Relaxed structures from a DFT study of Ru at the Σ3 (112)[1-10] symmetric tilt grain boundary in fcc Cu

They can include metastable forms and reference structures, such as a clean host or a free molecule. Learned potentials proposed many of the starting structures, and made any amorphous part.

A periodic cell (Cu231Ru), relaxed in r2SCAN with the first 20 atoms held:
232
Lattice="5.0567 6.1932 0 -5.0567 6.1932 0 0 0 42.5377" pbc="T T T"
Cu 0 0.061 0.922
Cu -1.264 4.151 0.874
Cu 1.264 4.15 0.874
Cu -2.528 6.254 0.922
Cu 0 6.254 0.922
Cu 2.528 6.254 0.922
Cu -1.264 10.344 0.874
Cu 1.264 10.344 0.874
Cu -2.529 3.63 40.982
Cu 0 3.63 40.982
Cu 2.529 3.63 40.982
Cu 0 9.823 40.982
Cu -3.793 5.758 41.424
Cu -1.264 5.758 41.424
Cu 1.264 5.758 41.424
Cu 3.793 5.758 41.424
Cu -1.264 1.926 42.401
Cu 1.264 1.926 42.401
Cu -1.264 8.119 42.401
Cu 1.264 8.119 42.401
Cu 0.002 2.331 2.026
Cu -2.527 8.524 2.025
Cu 0.001 8.524 2.026
Cu 2.53 8.524 2.025
Cu -3.791 6.584 2.961
Cu -1.263 6.584 2.961
Cu 1.266 6.585 2.96
Cu 3.794 6.585 2.959
Cu -2.525 4.499 3.233
Cu 0.003 4.5 3.236
Cu 2.531 4.5 3.234
Cu 0.003 10.693 3.236
Cu -1.262 2.542 4.211
Cu 1.267 2.542 4.211
Cu -1.262 8.735 4.211
Cu 1.267 8.735 4.211
Cu 0.001 0.496 5.033
Cu -2.527 6.689 5.034
Cu 0.002 6.689 5.033
Cu 2.53 6.689 5.033
Cu -1.264 4.625 5.554
Cu 1.265 4.625 5.555
Cu -1.264 10.818 5.555
Cu 1.266 10.818 5.555
Cu 0 2.593 6.398
Cu -2.528 8.786 6.4
Cu 0 8.786 6.399
Cu 2.529 8.786 6.399
Cu -3.794 6.717 7.16
Cu -1.264 6.717 7.16
Cu 1.264 6.716 7.161
Cu 3.791 6.717 7.16
Cu -2.531 4.656 7.805
Cu -0.003 4.658 7.802
Cu 2.526 4.657 7.803
Cu -0.002 10.851 7.802
Cu -1.266 2.605 8.585
Cu 1.262 2.605 8.586
Cu -1.266 8.798 8.586
Cu 1.261 8.799 8.585
Cu -0.004 0.54 9.324
Cu -2.532 6.732 9.321
Cu -0.003 6.733 9.324
Cu 2.525 6.733 9.324
Cu -3.798 4.673 10.018
Cu -1.268 4.673 10.017
Cu 1.259 4.674 10.015
Cu 3.788 4.673 10.015
Cu -0.005 2.617 10.775
Cu -2.533 8.808 10.773
Cu -0.005 8.81 10.774
Cu 2.523 8.808 10.771
Cu -3.799 6.747 11.502
Cu -1.27 6.747 11.501
Cu 1.259 6.747 11.504
Cu 3.786 6.747 11.504
Cu -2.536 4.685 12.21
Cu -0.005 4.686 12.215
Cu 2.521 4.685 12.211
Cu -0.009 10.879 12.215
Cu -1.274 2.625 12.966
Cu 1.256 2.626 12.966
Cu -1.271 8.819 12.966
Cu 1.259 8.819 12.966
Cu -0.01 0.567 13.687
Cu -2.537 6.758 13.683
Cu -0.008 6.76 13.687
Cu 2.52 6.756 13.69
Cu -3.801 4.696 14.395
Cu -1.275 4.695 14.395
Cu 1.256 4.695 14.404
Cu 3.782 4.694 14.404
Cu -0.012 2.638 15.173
Cu -2.538 8.829 15.166
Cu -0.008 8.832 15.173
Cu 2.518 8.826 15.171
Cu -3.803 6.774 15.865
Cu -1.276 6.774 15.865
Cu 1.251 6.774 15.872
Cu 3.784 6.774 15.872
Cu -2.54 4.702 16.572
Cu -0.017 4.709 16.574
Cu 2.517 4.71 16.579
Cu -0.006 10.902 16.575
Cu -1.277 2.643 17.399
Cu 1.252 2.651 17.387
Cu -1.276 8.844 17.387
Cu 1.253 8.836 17.399
Cu -0.01 0.599 18.037
Cu -2.54 6.779 18.034
Cu -0.014 6.792 18.036
Cu 2.516 6.789 18.04
Cu -3.8 4.697 18.738
Cu -1.28 4.697 18.737
Cu 1.239 4.72 18.736
Cu 3.794 4.719 18.735
Cu -0.032 2.684 19.713
Ru -2.54 8.852 19.707
Cu 0.009 8.877 19.71
Cu 2.517 8.873 19.709
Cu -3.82 6.701 20.167
Cu -1.261 6.701 20.166
Cu 1.253 6.751 20.166
Cu 3.78 6.751 20.166
Cu -1.278 4.384 21.141
Cu 1.241 4.417 21.133
Cu -1.264 10.61 21.132
Cu 1.254 10.576 21.141
Cu -1.283 2.155 22.13
Cu 1.246 2.169 22.09
Cu 1.251 8.348 22.132
Cu -1.277 8.362 22.091
Cu -0.011 0.06 22.225
Cu -2.542 6.257 22.221
Cu -0.015 6.252 22.224
Cu 2.515 6.254 22.217
Cu -2.544 3.968 23.297
Cu -0.018 3.964 23.294
Cu 2.513 3.965 23.281
Cu -0.013 10.158 23.295
Cu 1.249 5.889 24.248
Cu 3.777 5.889 24.248
Cu -3.807 5.891 24.254
Cu -1.28 5.891 24.254
Cu -0.014 1.789 24.475
Cu -2.545 7.979 24.468
Cu -0.02 7.981 24.475
Cu 2.511 7.98 24.495
Cu -1.279 3.732 25.484
Cu 1.251 3.732 25.474
Cu -1.284 9.925 25.474
Cu 1.246 9.925 25.485
Cu -2.544 5.772 26.32
Cu -0.014 5.773 26.318
Cu 2.513 5.779 26.315
Cu -0.017 11.966 26.318
Cu -1.276 1.648 26.817
Cu 1.25 1.648 26.812
Cu -1.28 7.841 26.813
Cu 1.246 7.841 26.817
Cu -2.543 3.676 27.673
Cu -0.012 3.676 27.668
Cu 2.514 3.68 27.667
Cu -0.018 9.87 27.668
Cu -3.806 5.751 28.438
Cu -1.277 5.751 28.438
Cu 1.252 5.751 28.437
Cu 3.778 5.751 28.437
Cu -0.011 1.619 29.072
Cu -2.54 7.814 29.069
Cu -0.012 7.812 29.072
Cu 2.517 7.811 29.07
Cu -1.275 3.673 29.857
Cu 1.252 3.673 29.858
Cu -1.276 9.867 29.858
Cu 1.251 9.866 29.857
Cu -2.539 5.743 30.598
Cu -0.01 5.743 30.598
Cu 2.518 5.742 30.599
Cu -0.011 11.936 30.598
Cu -1.274 1.612 31.287
Cu 1.255 1.612 31.287
Cu -1.273 7.805 31.287
Cu 1.255 7.805 31.287
Cu -2.537 3.673 32.045
Cu -0.009 3.673 32.048
Cu 2.519 3.672 32.047
Cu -0.009 9.867 32.047
Cu -3.801 5.738 32.777
Cu -1.271 5.738 32.777
Cu 1.256 5.738 32.778
Cu 3.785 5.738 32.778
Cu -0.007 1.609 33.484
Cu -2.535 7.802 33.484
Cu -0.007 7.803 33.484
Cu 2.522 7.803 33.485
Cu -1.271 3.671 34.242
Cu 1.258 3.671 34.242
Cu -1.271 9.864 34.242
Cu 1.258 9.865 34.242
Cu -2.533 5.734 34.959
Cu -0.005 5.735 34.961
Cu 2.523 5.735 34.961
Cu -0.005 11.928 34.961
Cu -1.268 1.608 35.673
Cu 1.26 1.608 35.672
Cu -1.268 7.801 35.672
Cu 1.26 7.801 35.673
Cu -2.532 3.67 36.448
Cu -0.004 3.67 36.448
Cu 2.525 3.67 36.449
Cu -0.004 9.863 36.448
Cu -3.795 5.728 37.139
Cu -1.267 5.729 37.14
Cu 1.262 5.729 37.141
Cu 3.79 5.729 37.141
Cu -0.001 1.607 37.849
Cu -2.53 7.801 37.849
Cu -0.002 7.8 37.849
Cu 2.527 7.8 37.849
Cu -1.265 3.667 38.676
Cu 1.263 3.667 38.677
Cu -1.265 9.861 38.676
Cu 1.263 9.861 38.676
Cu -2.529 5.72 39.304
Cu -0.001 5.72 39.304
Cu 2.528 5.719 39.305
Cu 0 11.913 39.304
Cu -1.263 1.606 40.011
Cu 1.265 1.606 40.011
Cu -1.263 7.799 40.011
Cu 1.265 7.8 40.011

A periodic cell (Cu231Ru), relaxed in r2SCAN with the first 20 atoms held:
232
Lattice="5.0567 6.1932 0 -5.0567 6.1932 0 0 0 42.5377" pbc="T T T"
Cu 0 0.061 0.922
Cu -1.264 4.151 0.874
Cu 1.264 4.15 0.874
Cu -2.528 6.254 0.922
Cu 0 6.254 0.922
Cu 2.528 6.254 0.922
Cu -1.264 10.344 0.874
Cu 1.264 10.344 0.874
Cu -2.529 3.63 40.982
Cu 0 3.63 40.982
Cu 2.529 3.63 40.982
Cu 0 9.823 40.982
Cu -3.793 5.758 41.424
Cu -1.264 5.758 41.424
Cu 1.264 5.758 41.424
Cu 3.793 5.758 41.424
Cu -1.264 1.926 42.401
Cu 1.264 1.926 42.401
Cu -1.264 8.119 42.401
Cu 1.264 8.119 42.401
Cu 0.002 2.329 2.026
Cu -2.527 8.522 2.026
Cu 0.001 8.522 2.025
Cu 2.53 8.522 2.025
Cu -3.791 6.579 2.959
Cu -1.263 6.579 2.959
Cu 1.266 6.579 2.958
Cu 3.795 6.579 2.958
Cu -2.525 4.494 3.24
Cu 0.003 4.494 3.24
Cu 2.532 4.494 3.241
Cu 0.003 10.687 3.24
Cu -1.262 2.532 4.212
Cu 1.267 2.532 4.213
Cu -1.261 8.725 4.213
Cu 1.267 8.725 4.212
Cu 0.002 0.482 5.033
Cu -2.527 6.675 5.033
Cu 0.002 6.675 5.033
Cu 2.53 6.675 5.032
Cu -1.263 4.61 5.56
Cu 1.265 4.61 5.561
Cu -1.263 10.804 5.56
Cu 1.265 10.804 5.56
Cu 0.001 2.575 6.401
Cu -2.527 8.768 6.401
Cu 0.001 8.768 6.4
Cu 2.529 8.768 6.4
Cu -3.793 6.698 7.161
Cu -1.265 6.697 7.161
Cu 1.264 6.697 7.161
Cu 3.792 6.697 7.161
Cu -2.53 4.637 7.806
Cu -0.002 4.636 7.807
Cu 2.527 4.637 7.806
Cu -0.001 10.83 7.807
Cu -1.266 2.583 8.587
Cu 1.262 2.583 8.588
Cu -1.265 8.776 8.588
Cu 1.263 8.776 8.587
Cu -0.003 0.515 9.325
Cu -2.531 6.71 9.326
Cu -0.003 6.708 9.325
Cu 2.526 6.709 9.325
Cu -3.796 4.648 10.019
Cu -1.269 4.648 10.019
Cu 1.26 4.648 10.018
Cu 3.789 4.648 10.018
Cu -0.004 2.588 10.777
Cu -2.532 8.783 10.776
Cu -0.004 8.781 10.777
Cu 2.525 8.782 10.776
Cu -3.798 6.718 11.505
Cu -1.268 6.718 11.505
Cu 1.259 6.718 11.505
Cu 3.788 6.718 11.505
Cu -2.534 4.655 12.216
Cu -0.006 4.655 12.212
Cu 2.523 4.656 12.214
Cu -0.006 10.848 12.213
Cu -1.271 2.594 12.972
Cu 1.258 2.594 12.971
Cu -1.27 8.787 12.971
Cu 1.259 8.787 12.972
Cu -0.008 0.532 13.688
Cu -2.535 6.725 13.688
Cu -0.006 6.725 13.689
Cu 2.522 6.726 13.689
Cu -3.801 4.66 14.401
Cu -1.271 4.66 14.402
Cu 1.256 4.66 14.4
Cu 3.786 4.66 14.4
Cu -0.009 2.598 15.176
Cu -2.536 8.792 15.176
Cu -0.008 8.791 15.176
Cu 2.52 8.794 15.182
Cu -3.802 6.735 15.867
Cu -1.273 6.735 15.867
Cu 1.256 6.735 15.869
Cu 3.783 6.735 15.869
Cu -2.538 4.666 16.578
Cu -0.01 4.663 16.577
Cu 2.519 4.664 16.574
Cu -0.009 10.856 16.577
Cu -1.273 2.605 17.41
Cu 1.253 2.606 17.401
Cu -1.273 8.799 17.402
Cu 1.252 8.799 17.41
Cu -0.009 0.551 18.031
Cu -0.013 6.745 18.031
Cu 2.518 6.749 18.035
Cu -2.539 6.752 18.032
Cu -3.802 4.669 18.741
Cu -1.276 4.669 18.741
Cu 1.254 4.67 18.735
Cu 3.78 4.67 18.735
Cu -0.008 2.646 19.715
Cu -2.54 8.848 19.705
Cu -0.015 8.839 19.716
Cu 2.517 8.842 19.712
Cu -3.798 6.709 20.154
Cu -1.28 6.71 20.154
Cu 1.25 6.715 20.15
Cu 3.785 6.715 20.15
Cu -1.276 4.358 21.133
Cu 1.247 4.363 21.122
Cu -1.269 10.555 21.123
Cu 1.253 10.551 21.133
Cu -1.276 2.127 22.117
Cu 1.255 2.127 22.111
Cu -1.281 8.319 22.114
Cu 1.249 8.32 22.117
Cu -0.013 0.022 22.197
Cu -2.541 6.214 22.213
Cu -0.01 6.215 22.196
Cu 2.517 6.224 22.186
Cu -2.541 3.922 23.292
Cu -0.003 3.915 23.291
Cu 2.516 3.964 23.267
Cu -0.023 10.108 23.292
Cu -3.831 5.828 24.222
Cu -1.252 5.828 24.222
Cu 1.258 5.873 24.224
Cu 3.773 5.873 24.224
Cu -0.038 1.758 24.519
Ru -2.543 7.948 24.485
Cu 0.009 7.951 24.52
Cu 2.514 7.96 24.51
Cu -1.278 3.727 25.489
Cu 1.243 3.756 25.486
Cu -1.269 9.949 25.486
Cu 1.252 9.92 25.49
Cu -2.542 5.805 26.293
Cu -0.013 5.802 26.304
Cu 2.515 5.804 26.302
Cu -0.013 11.995 26.304
Cu -1.283 1.669 26.848
Cu 1.248 1.678 26.835
Cu -1.275 7.871 26.835
Cu 1.255 7.862 26.848
Cu -2.542 3.713 27.676
Cu -0.016 3.712 27.675
Cu 2.515 3.714 27.673
Cu -0.011 9.905 27.675
Cu -3.803 5.783 28.432
Cu -1.278 5.783 28.433
Cu 1.249 5.781 28.431
Cu 3.783 5.781 28.431
Cu -0.011 1.65 29.08
Cu -2.539 7.842 29.079
Cu -0.011 7.843 29.08
Cu 2.517 7.84 29.09
Cu -1.275 3.703 29.862
Cu 1.255 3.7 29.858
Cu -1.276 9.893 29.857
Cu 1.254 9.897 29.862
Cu -2.538 5.769 30.6
Cu -0.009 5.77 30.599
Cu 2.519 5.768 30.596
Cu -0.01 11.963 30.598
Cu -1.272 1.637 31.296
Cu 1.256 1.637 31.292
Cu -1.273 7.83 31.293
Cu 1.256 7.83 31.296
Cu -2.536 3.697 32.05
Cu -0.006 3.696 32.047
Cu -0.01 9.89 32.047
Cu 2.52 3.697 32.051
Cu -3.8 5.759 32.779
Cu -1.271 5.758 32.78
Cu 1.258 5.759 32.778
Cu 3.784 5.759 32.778
Cu -0.005 1.63 33.487
Cu -2.534 7.822 33.488
Cu -0.007 7.823 33.487
Cu 2.522 7.822 33.489
Cu -1.269 3.689 34.243
Cu 1.258 3.689 34.246
Cu -1.27 9.883 34.246
Cu 1.258 9.882 34.243
Cu -2.533 5.75 34.964
Cu -0.004 5.751 34.961
Cu 2.524 5.75 34.962
Cu -0.005 11.944 34.96
Cu -1.267 1.622 35.674
Cu 1.261 1.622 35.674
Cu -1.268 7.815 35.674
Cu 1.26 7.815 35.674
Cu -2.532 3.682 36.449
Cu -0.004 3.683 36.451
Cu 2.525 3.682 36.45
Cu -0.002 9.877 36.451
Cu -3.796 5.74 37.141
Cu -1.266 5.739 37.141
Cu 1.262 5.739 37.141
Cu 3.79 5.739 37.141
Cu -0.001 1.616 37.85
Cu -2.53 7.809 37.85
Cu -0.001 7.81 37.85
Cu 2.527 7.809 37.849
Cu -1.266 3.674 38.678
Cu 1.263 3.674 38.678
Cu -1.265 9.867 38.678
Cu 1.264 9.867 38.678
Cu -2.529 5.725 39.303
Cu 0 5.725 39.305
Cu 2.528 5.725 39.305
Cu -0.001 11.918 39.305
Cu -1.263 1.609 40.011
Cu 1.265 1.609 40.011
Cu -1.263 7.802 40.011
Cu 1.265 7.802 40.011

A periodic cell (Cu231Ru), relaxed in r2SCAN with the first 20 atoms held:
232
Lattice="5.0567 6.1932 0 -5.0567 6.1932 0 0 0 42.5377" pbc="T T T"
Cu 0 0.061 0.922
Cu -1.264 4.151 0.874
Cu 1.264 4.15 0.874
Cu -2.528 6.254 0.922
Cu 0 6.254 0.922
Cu 2.528 6.254 0.922
Cu -1.264 10.344 0.874
Cu 1.264 10.344 0.874
Cu -2.529 3.63 40.982
Cu 0 3.63 40.982
Cu 2.529 3.63 40.982
Cu 0 9.823 40.982
Cu -3.793 5.758 41.424
Cu -1.264 5.758 41.424
Cu 1.264 5.758 41.424
Cu 3.793 5.758 41.424
Cu -1.264 1.926 42.401
Cu 1.264 1.926 42.401
Cu -1.264 8.119 42.401
Cu 1.264 8.119 42.401
Cu 0.001 2.322 2.027
Cu -2.527 8.516 2.027
Cu 0.001 8.516 2.027
Cu 2.53 8.516 2.026
Cu -3.791 6.563 2.955
Cu -1.262 6.563 2.955
Cu 1.266 6.563 2.955
Cu 3.794 6.563 2.955
Cu -2.525 4.477 3.251
Cu 0.003 4.477 3.252
Cu 2.531 4.477 3.252
Cu 0.003 10.67 3.252
Cu -1.262 2.503 4.215
Cu 1.267 2.503 4.215
Cu -1.262 8.697 4.215
Cu 1.267 8.697 4.215
Cu 0.001 0.442 5.03
Cu -2.527 6.636 5.03
Cu 0.001 6.635 5.031
Cu 2.53 6.635 5.03
Cu -1.264 4.571 5.57
Cu 1.265 4.57 5.571
Cu -1.263 10.764 5.57
Cu 1.265 10.764 5.571
Cu 0 2.529 6.403
Cu -2.528 8.722 6.403
Cu 0.001 8.722 6.404
Cu 2.529 8.722 6.403
Cu -3.794 6.646 7.16
Cu -1.265 6.647 7.162
Cu 1.264 6.646 7.161
Cu 3.792 6.647 7.161
Cu -2.53 4.583 7.814
Cu -0.003 4.583 7.813
Cu 2.526 4.583 7.813
Cu -0.002 10.777 7.813
Cu -1.266 2.525 8.59
Cu 1.262 2.525 8.59
Cu -1.267 8.719 8.59
Cu 1.262 8.718 8.59
Cu -0.003 0.455 9.326
Cu -2.532 6.648 9.326
Cu -0.003 6.648 9.326
Cu 2.525 6.647 9.327
Cu -1.269 4.584 10.026
Cu 1.26 4.584 10.022
Cu -1.269 10.778 10.024
Cu 1.26 10.777 10.022
Cu -0.005 2.521 10.779
Cu -2.533 8.714 10.779
Cu -0.005 8.714 10.779
Cu 2.524 8.714 10.779
Cu -3.798 6.648 11.507
Cu -1.27 6.647 11.506
Cu 1.259 6.648 11.507
Cu 3.787 6.648 11.507
Cu -2.536 4.581 12.219
Cu -0.005 4.581 12.22
Cu 2.522 4.581 12.217
Cu -0.006 10.775 12.217
Cu -1.271 2.518 12.976
Cu 1.257 2.517 12.973
Cu -1.271 8.709 12.973
Cu 1.258 8.71 12.973
Cu -0.009 0.452 13.69
Cu -2.536 6.645 13.689
Cu -0.008 6.645 13.689
Cu 2.522 6.646 13.69
Cu -1.273 4.578 14.404
Cu 1.257 4.577 14.407
Cu -1.273 10.769 14.404
Cu 1.254 10.77 14.407
Cu -0.008 2.512 15.182
Cu -2.538 8.706 15.178
Cu -0.008 8.706 15.178
Cu 2.519 8.705 15.182
Cu -3.803 6.646 15.868
Cu -1.274 6.648 15.866
Cu 1.255 6.647 15.868
Cu 3.783 6.641 15.87
Cu -2.539 4.572 16.58
Cu -0.01 4.572 16.58
Cu 2.517 4.572 16.584
Cu -0.01 10.764 16.585
Cu -1.276 2.506 17.399
Cu 1.259 2.514 17.416
Cu -1.275 8.706 17.404
Cu 1.246 8.707 17.417
Cu -0.009 0.46 18.031
Cu -2.539 6.648 18.026
Cu -0.013 6.648 18.026
Cu 2.514 6.653 18.031
Cu -1.276 4.56 18.738
Cu -1.276 10.768 18.738
Cu 1.254 4.576 18.753
Cu 1.251 10.769 18.754
Cu -0.008 2.553 19.699
Cu -2.527 8.729 19.73
Cu -0.027 8.727 19.731
Cu 2.511 8.746 19.699
Cu -3.809 6.628 20.146
Cu -1.277 6.581 20.132
Cu 1.256 6.627 20.146
Cu 3.78 6.643 20.141
Cu -1.277 4.201 21.134
Cu 1.262 4.195 21.143
Cu 1.24 10.388 21.144
Cu -1.277 10.47 21.112
Cu -2.56 6.063 22.135
Cu 0.004 6.064 22.135
Cu 2.518 6.108 22.15
Cu -0.017 12.301 22.15
Cu -1.278 2.013 22.233
Ru -1.279 8.213 22.182
Cu 1.228 2.003 22.254
Cu 1.273 8.196 22.255
Cu -2.538 3.895 23.323
Cu -0.017 3.896 23.323
Cu 2.506 3.928 23.318
Cu -0.004 10.121 23.319
Cu -3.802 5.914 24.199
Cu -1.278 5.923 24.184
Cu 1.246 5.913 24.199
Cu 3.778 5.912 24.199
Cu -0.021 1.787 24.613
Cu -2.545 7.995 24.581
Cu -0.014 7.995 24.582
Cu 2.518 7.98 24.613
Cu -1.279 3.799 25.507
Cu 1.247 3.794 25.505
Cu -1.279 9.989 25.502
Cu 1.253 9.988 25.506
Cu -2.54 5.856 26.291
Cu -0.015 5.856 26.291
Cu 2.511 5.855 26.29
Cu -0.011 12.048 26.29
Cu -1.277 1.721 26.887
Cu 1.253 1.723 26.872
Cu -1.277 7.914 26.869
Cu 1.249 7.916 26.873
Cu -2.541 3.764 27.691
Cu -0.012 3.764 27.69
Cu 2.518 3.762 27.685
Cu -0.014 9.955 27.685
Cu -3.805 5.83 28.436
Cu -1.275 5.83 28.437
Cu 1.254 5.831 28.436
Cu 3.781 5.831 28.433
Cu -0.008 1.695 29.107
Cu -2.538 7.888 29.103
Cu -0.011 7.888 29.104
Cu 2.516 7.888 29.107
Cu -1.274 3.748 29.872
Cu 1.257 3.749 29.87
Cu -1.274 9.943 29.873
Cu 1.252 9.942 29.87
Cu -2.538 5.81 30.605
Cu -0.009 5.81 30.606
Cu 2.521 5.811 30.605
Cu -0.01 12.004 30.605
Cu -1.272 1.675 31.308
Cu 1.258 1.677 31.307
Cu -1.272 7.869 31.306
Cu 1.255 7.87 31.307
Cu -2.536 3.732 32.057
Cu -0.007 3.732 32.057
Cu 2.52 3.732 32.06
Cu -0.007 9.926 32.06
Cu -3.799 5.792 32.784
Cu -1.271 5.791 32.787
Cu 1.258 5.792 32.784
Cu 3.786 5.791 32.787
Cu -0.005 1.659 33.497
Cu -2.534 7.852 33.497
Cu -0.006 7.852 33.498
Cu 2.522 7.852 33.497
Cu -1.269 3.716 34.25
Cu 1.258 3.717 34.252
Cu -1.269 9.909 34.252
Cu 1.26 9.911 34.252
Cu -2.533 5.775 34.968
Cu -0.003 5.775 34.968
Cu 2.524 5.775 34.968
Cu -0.004 11.968 34.968
Cu -1.268 1.644 35.68
Cu 1.261 1.645 35.68
Cu -1.267 7.837 35.681
Cu 1.261 7.838 35.68
Cu -2.531 3.702 36.456
Cu -0.003 3.702 36.456
Cu 2.525 3.701 36.456
Cu -0.003 9.895 36.456
Cu -3.795 5.756 37.145
Cu -1.266 5.756 37.144
Cu 1.262 5.756 37.145
Cu 3.791 5.756 37.145
Cu -0.001 1.63 37.853
Cu -2.529 7.823 37.853
Cu -0.001 7.823 37.853
Cu 2.527 7.823 37.853
Cu -1.265 3.683 38.683
Cu 1.264 3.684 38.681
Cu -1.265 9.877 38.682
Cu 1.263 9.877 38.681
Cu -2.528 5.733 39.305
Cu 0 5.733 39.305
Cu 2.528 5.733 39.306
Cu 0 11.926 39.306
Cu -1.263 1.613 40.012
Cu 1.265 1.613 40.012
Cu -1.263 7.806 40.012
Cu 1.265 7.806 40.012
